Relaxed crystal structures

CaNb2Se4 (Pbcm), relaxed in r2SCAN+rVV10:
{"group": "Pbcm", "cell": {"a": 6.073, "b": 14.828, "c": 7.002}, "sites": [["Ca", "4d", 0.1805, 0.001, 0.25], ["Nb", "4d", 0.827, 0.2508, 0.25], ["Nb", "4c", 0.3347, 0.25, 0], ["Se", "4d", 0.5041, 0.1383, 0.25], ["Se", "4d", 0.492, 0.3626, 0.25], ["Se", "8e", -0.0023, 0.1386, 0.001]]}

SrNb2Se4 (P212121), relaxed in r2SCAN+rVV10:
{"group": "P2_12_12_1", "cell": {"a": 7.036, "b": 6.108, "c": 15.477}, "sites": [["Sr", "4a", 0.8743, 0.4387, 0.0019], ["Nb", "4a", 0.8763, 0.0847, 0.2509], ["Nb", "4a", 0.3736, 0.0804, 0.2496], ["Se", "4a", 0.8739, 0.76, 0.1441], ["Se", "4a", 0.3763, 0.7408, 0.1436], ["Se", "4a", 0.6248, 0.2472, 0.1437], ["Se", "4a", 0.1252, 0.2499, 0.1429]]}

BaRh2Se4 (Pmmn), relaxed in r2SCAN+rVV10:
{"group": "Pmmn", "origin": 2, "cell": {"a": 7.506, "b": 14.358, "c": 6.529}, "sites": [["Ba", "2a", 0.25, 0.25, 0.5194], ["Ba", "2b", 0.25, 0.75, 0.8624], ["Rh", "4c", 0, 0, 0], ["Rh", "4e", 0.25, 0.0024, 0.506], ["Se", "8g", -0.0016, 0.0868, 0.3325], ["Se", "4e", 0.25, 0.0892, 0.8453], ["Se", "4e", 0.25, 0.9131, 0.179]]}

SrNb2Se4 (Pbcn), relaxed in r2SCAN+rVV10:
{"group": "Pbcn", "cell": {"a": 15.554, "b": 7.002, "c": 6.132}, "sites": [["Sr", "4c", 0, 0.1872, 0.25], ["Nb", "8d", 0.2475, 0.1311, 0.2349], ["Se", "8d", 0.1413, 0.1215, 0.5758], ["Se", "8d", 0.1467, 0.6105, 0.5593]]}

SrNb2Se4 (Cmm2), relaxed in r2SCAN+rVV10:
{"group": "Cmm2", "cell": {"a": 7.033, "b": 15.502, "c": 6.107}, "sites": [["Sr", "2a", 0, 0, 0.313], ["Sr", "2b", 0, 0.5, 0.6864], ["Nb", "4e", 0, 0.2488, 0.3271], ["Nb", "4c", 0.25, 0.25, 0.8326], ["Se", "4e", 0, 0.143, -0.0111], ["Se", "4e", 0, 0.3561, 0.0051], ["Se", "8f", 0.2514, 0.1438, 0.4969]]}

SrNb2Se4 (P21/m), relaxed in r2SCAN+rVV10:
{"group": "P2_1/m", "cell": {"a": 7.046, "b": 15.464, "c": 6.28, "beta": 89.99}, "sites": [["Sr", "2e", 0.1238, 0.25, 0.3253], ["Sr", "2e", 0.6263, 0.25, 0.8526], ["Nb", "4f", 0.127, 0.0016, 0.195], ["Nb", "4f", 0.6232, 0.0015, 0.1924], ["Se", "4f", 0.8747, 0.1192, 0.0939], ["Se", "4f", 0.3753, 0.1204, 0.0936], ["Se", "4f", 0.1253, 0.0892, 0.5875], ["Se", "4f", 0.6248, 0.0895, 0.5763]]}
